Relaxed structures: R-3c Ga2O3(01-12) on Fm-3m NaCl(110)

3 cells of Ga2O3(01-12) on 4 of NaCl(110), with [01-1-1] along [001]; the film is strained by +5.0% and +4.4% in the plane and −4.2% along its normal. The learned potential PET-MAD placed the film on the substrate, for up to three pairs of terminations. DFT then relaxed up to 6 Å on each side of the interface, with the rest of the substrate held and the rest of the film rigid, and the same atoms of each slab alone.

The interface (40 Cl, 60 Ga, 40 Na and 90 O atoms), relaxed in r2SCAN+rVV10:
230
Lattice="0 5.5514 0 -15.7018 0 0 0 0 50.4" pbc="T T F"
Cl -13.734 0 7.179
Cl -9.809 0 7.179
Cl -5.883 0 7.179
Cl -1.958 0 7.179
Na -13.744 2.779 7.378
Na -9.818 2.779 7.378
Na -5.893 2.779 7.378
Na -1.967 2.779 7.378
Na -15.696 0.002 9.097
Na -11.77 0.002 9.097
Na -7.845 0.002 9.097
Na -3.919 0.002 9.097
Cl -11.778 2.776 9.192
Cl -7.852 2.776 9.192
Cl -3.927 2.776 9.192
Cl -0.001 2.776 9.192
Cl -13.738 0 11.117
Cl -9.813 0 11.117
Cl -5.887 0 11.117
Cl -1.962 0 11.117
Na -13.742 2.776 11.165
Na -9.817 2.776 11.165
Na -5.891 2.776 11.165
Na -1.966 2.776 11.165
Na -11.776 0 13.1
Na -7.851 0 13.1
Na -3.925 0 13.1
Na 0 0 13.1
Cl -11.776 2.776 13.1
Cl -7.851 2.776 13.1
Cl -3.925 2.776 13.1
Cl 0 2.776 13.1
Cl -13.739 0 15.062
Cl -9.814 0 15.062
Cl -5.888 0 15.062
Cl -1.963 0 15.062
Na -13.739 2.776 15.062
Na -9.814 2.776 15.062
Na -5.888 2.776 15.062
Na -1.963 2.776 15.062
Na -11.776 0 17.025
Na -7.851 0 17.025
Na -3.925 0 17.025
Na 0 0 17.025
Cl -11.776 2.776 17.025
Cl -7.851 2.776 17.025
Cl -3.925 2.776 17.025
Cl 0 2.776 17.025
Cl -13.739 0 18.988
Cl -9.814 0 18.988
Cl -5.888 0 18.988
Cl -1.963 0 18.988
Na -13.739 2.776 18.988
Na -9.814 2.776 18.988
Na -5.888 2.776 18.988
Na -1.963 2.776 18.988
Cl -11.645 2.759 20.945
Cl -0.041 2.761 20.914
Na -0.011 5.536 20.921
Na -4.043 0.004 21.02
Cl -4.062 2.78 20.99
Na -11.62 5.536 20.951
Cl -7.882 2.794 21.128
Na -7.862 0.018 21.168
Na -13.699 2.695 22.588
Cl -13.619 5.487 22.581
Na -2.058 2.773 22.698
Cl -2.005 0 22.75
Na -9.909 2.807 23.147
Cl -5.897 0.026 23.165
Na -5.897 2.802 23.235
Cl -9.922 0.03 23.311
Na -12.496 0.076 25.121
Cl -12.946 2.855 25.099
Cl -8.051 2.791 25.161
Cl -2.98 2.883 25.213
Na -7.702 0.034 25.264
Cl -15.266 0.287 25.284
Na -2.457 0.184 25.403
Na -15.553 3.236 25.687
O -12.024 4.922 27.243
O -6.79 4.858 27.223
O -5.805 2.032 27.283
O -11.021 2.101 27.321
O -1.623 4.886 27.302
O -0.692 2.153 27.36
Ga -7.463 2.935 27.521
Ga -15.639 0.297 27.599
Ga -12.7 2.99 27.584
Ga -2.375 3.027 27.648
Ga -5.182 0.223 27.746
Ga -10.416 0.294 27.761
O -8.641 1.436 28.117
O -13.907 1.491 28.122
O -4.046 4.223 28.144
O -14.49 4.255 28.094
O -9.253 4.315 28.129
O -3.448 1.413 28.167
Ga -15.509 2.81 28.948
Ga -10.234 2.844 28.921
Ga -5.052 2.756 28.929
Ga -12.95 5.514 28.905
Ga -7.701 5.461 28.913
Ga -2.399 5.521 28.975
O -6.887 3.418 29.34
O -11.154 0.626 29.448
O -5.911 0.608 29.434
O -0.604 0.634 29.394
O -12.091 3.451 29.362
O -1.659 3.456 29.41
O -9.488 2.582 30.643
O -14.724 2.59 30.658
O -4.273 2.568 30.657
O -13.718 5.341 30.657
O -8.489 5.335 30.666
O -3.255 5.351 30.674
Ga -15.521 0.466 31.072
Ga -10.302 0.472 31.083
Ga -5.066 0.474 31.085
Ga -2.455 3.249 31.081
Ga -12.905 3.267 31.055
Ga -7.676 3.259 31.055
O -11.896 1.787 31.781
O -6.664 1.781 31.775
O -1.427 1.776 31.771
O -11.329 4.545 31.778
O -6.096 4.541 31.768
O -0.856 4.555 31.781
Ga -12.922 0.281 32.434
Ga -7.689 0.281 32.434
Ga -2.454 0.281 32.434
Ga -15.53 3.057 32.429
Ga -10.296 3.057 32.429
Ga -5.062 3.057 32.429
O -14.745 1.019 32.784
O -9.511 1.019 32.784
O -4.278 1.019 32.784
O -13.71 3.798 32.785
O -8.477 3.798 32.785
O -3.243 3.798 32.785
O -12.13 0.105 34.163
O -6.896 0.105 34.163
O -1.662 0.105 34.163
O -11.089 2.884 34.16
O -5.855 2.884 34.16
O -0.621 2.884 34.16
Ga -15.542 0.845 34.515
Ga -10.308 0.845 34.515
Ga -5.074 0.845 34.515
Ga -12.916 3.621 34.516
Ga -7.682 3.621 34.516
Ga -2.448 3.621 34.516
O -13.935 2.118 35.21
O -8.701 2.118 35.21
O -3.467 2.118 35.21
O -14.52 4.896 35.221
O -9.286 4.896 35.221
O -4.052 4.896 35.221
Ga -12.913 0.62 35.909
Ga -7.679 0.62 35.909
Ga -2.445 0.62 35.909
Ga -15.539 3.394 35.914
Ga -10.305 3.394 35.914
Ga -5.072 3.394 35.914
O -11.094 1.36 36.266
O -5.86 1.36 36.266
O -0.626 1.36 36.266
O -12.128 4.132 36.264
O -6.894 4.132 36.264
O -1.661 4.132 36.264
O -13.706 0.446 37.64
O -8.472 0.446 37.64
O -3.238 0.446 37.64
O -14.747 3.219 37.644
O -9.513 3.219 37.644
O -4.279 3.219 37.644
Ga -15.533 1.183 37.996
Ga -10.299 1.183 37.996
Ga -5.065 1.183 37.996
Ga -12.925 3.958 37.995
Ga -7.691 3.958 37.995
Ga -2.457 3.958 37.995
O -11.903 2.459 38.701
O -6.669 2.459 38.701
O -1.435 2.459 38.701
O -11.318 5.231 38.691
O -6.084 5.231 38.691
O -0.851 5.231 38.691
Ga -12.897 0.963 39.386
Ga -7.663 0.963 39.386
Ga -2.429 0.963 39.386
Ga -15.559 3.742 39.386
Ga -10.325 3.742 39.386
Ga -5.091 3.742 39.386
O -14.708 1.666 39.776
O -9.475 1.666 39.776
O -4.241 1.666 39.776
O -13.745 4.445 39.776
O -8.511 4.445 39.776
O -3.277 4.445 39.776
O -12.031 0.78 41.047
O -6.797 0.78 41.047
O -1.563 0.78 41.047
O -11.183 3.555 41.051
O -5.949 3.555 41.051
O -0.715 3.555 41.051
Ga -15.403 1.488 41.542
Ga -10.169 1.488 41.542
Ga -4.935 1.488 41.542
Ga -13.046 4.262 41.541
Ga -7.812 4.262 41.541
Ga -2.578 4.262 41.541
O -13.845 2.631 42.284
O -8.611 2.631 42.284
O -3.377 2.631 42.284
O -14.604 5.408 42.287
O -9.37 5.408 42.287
O -4.136 5.408 42.287
Ga -12.604 1.276 42.776
Ga -7.37 1.276 42.776
Ga -2.136 1.276 42.776
Ga -10.611 4.053 42.777
Ga -5.377 4.053 42.777
Ga -0.143 4.053 42.777
O -11.016 2.199 43.217
O -5.782 2.199 43.217
O -0.548 2.199 43.217
O -12.198 4.976 43.217
O -6.965 4.976 43.217
O -1.731 4.976 43.217

The strained slab of R-3c Ga2O3(01-12) alone (60 Ga and 90 O atoms), relaxed in r2SCAN+rVV10:
150
Lattice="0 5.5514 0 -15.7018 0 0 0 0 30.24" pbc="T T F"
O -11.014 2.051 7.143
O -5.781 2.051 7.143
O -0.547 2.051 7.144
O -12.2 4.827 7.144
O -6.966 4.828 7.144
O -1.732 4.827 7.144
Ga -10.619 0.207 7.578
Ga -5.386 0.207 7.578
Ga -0.151 0.207 7.578
Ga -12.594 2.983 7.578
Ga -7.361 2.983 7.578
Ga -2.127 2.983 7.578
O -13.842 1.637 8.057
O -8.608 1.637 8.057
O -3.374 1.637 8.057
O -14.606 4.413 8.057
O -9.372 4.413 8.056
O -4.138 4.413 8.056
Ga -13.057 0.011 8.801
Ga -7.823 0.011 8.801
Ga -2.589 0.011 8.802
Ga -15.39 2.786 8.8
Ga -10.156 2.786 8.8
Ga -4.923 2.786 8.8
O -11.201 0.659 9.309
O -5.967 0.659 9.309
O -0.733 0.659 9.309
O -12.012 3.434 9.31
O -6.778 3.433 9.309
O -1.544 3.433 9.31
O -14.697 2.59 10.555
O -9.464 2.59 10.555
O -4.23 2.59 10.555
O -13.75 5.364 10.555
O -8.515 5.364 10.555
O -3.282 5.364 10.556
Ga -15.565 0.481 10.963
Ga -10.331 0.481 10.963
Ga -5.097 0.481 10.963
Ga -12.883 3.258 10.964
Ga -7.649 3.258 10.964
Ga -2.415 3.258 10.964
O -11.879 1.777 11.68
O -6.645 1.778 11.681
O -1.411 1.778 11.681
O -11.337 4.553 11.68
O -6.103 4.554 11.68
O -0.87 4.553 11.68
Ga -12.92 0.285 12.33
Ga -7.686 0.285 12.33
Ga -2.452 0.285 12.33
Ga -15.527 3.062 12.324
Ga -10.293 3.062 12.324
Ga -5.059 3.062 12.324
O -14.743 1.023 12.679
O -9.509 1.023 12.679
O -4.275 1.023 12.679
O -13.708 3.803 12.681
O -8.474 3.803 12.681
O -3.24 3.803 12.681
O -12.127 0.11 14.059
O -6.893 0.11 14.059
O -1.659 0.11 14.059
O -11.086 2.889 14.055
O -5.852 2.889 14.055
O -0.618 2.889 14.055
Ga -15.539 0.849 14.41
Ga -10.305 0.849 14.41
Ga -5.071 0.849 14.41
Ga -12.913 3.626 14.411
Ga -7.679 3.626 14.411
Ga -2.445 3.626 14.411
O -13.932 2.122 15.106
O -8.699 2.122 15.106
O -3.465 2.122 15.106
O -14.517 4.901 15.117
O -9.283 4.901 15.117
O -4.049 4.901 15.117
Ga -12.91 0.624 15.805
Ga -7.676 0.624 15.805
Ga -2.442 0.624 15.805
Ga -15.537 3.398 15.81
Ga -10.303 3.398 15.81
Ga -5.069 3.398 15.81
O -11.091 1.365 16.161
O -5.857 1.365 16.161
O -0.623 1.365 16.161
O -12.126 4.137 16.16
O -6.892 4.137 16.16
O -1.658 4.137 16.16
O -13.703 0.451 17.535
O -8.469 0.451 17.535
O -3.235 0.451 17.535
O -14.744 3.223 17.539
O -9.51 3.223 17.539
O -4.276 3.223 17.539
Ga -15.53 1.188 17.892
Ga -10.296 1.188 17.892
Ga -5.062 1.188 17.892
Ga -12.922 3.963 17.891
Ga -7.688 3.963 17.891
Ga -2.454 3.963 17.891
O -11.9 2.463 18.597
O -6.666 2.463 18.597
O -1.432 2.463 18.597
O -11.316 5.236 18.586
O -6.082 5.236 18.586
O -0.848 5.236 18.586
Ga -12.895 0.968 19.282
Ga -7.661 0.968 19.282
Ga -2.427 0.968 19.282
Ga -15.556 3.746 19.282
Ga -10.322 3.746 19.282
Ga -5.088 3.746 19.282
O -14.706 1.67 19.672
O -9.472 1.67 19.672
O -4.238 1.67 19.672
O -13.742 4.449 19.672
O -8.508 4.449 19.672
O -3.275 4.449 19.672
O -12.028 0.784 20.943
O -6.794 0.784 20.943
O -1.56 0.784 20.943
O -11.18 3.56 20.946
O -5.946 3.56 20.946
O -0.712 3.56 20.946
Ga -15.4 1.492 21.438
Ga -10.167 1.492 21.438
Ga -4.933 1.492 21.438
Ga -13.043 4.266 21.437
Ga -7.809 4.266 21.437
Ga -2.575 4.266 21.437
O -13.842 2.635 22.18
O -8.608 2.635 22.18
O -3.374 2.635 22.18
O -14.601 5.412 22.183
O -9.367 5.412 22.183
O -4.133 5.412 22.183
Ga -12.601 1.28 22.672
Ga -7.367 1.28 22.672
Ga -2.133 1.28 22.672
Ga -10.608 4.058 22.673
Ga -5.374 4.058 22.673
Ga -0.14 4.058 22.673
O -11.013 2.204 23.113
O -5.779 2.204 23.113
O -0.545 2.204 23.113
O -12.196 4.981 23.112
O -6.962 4.981 23.112
O -1.728 4.981 23.112
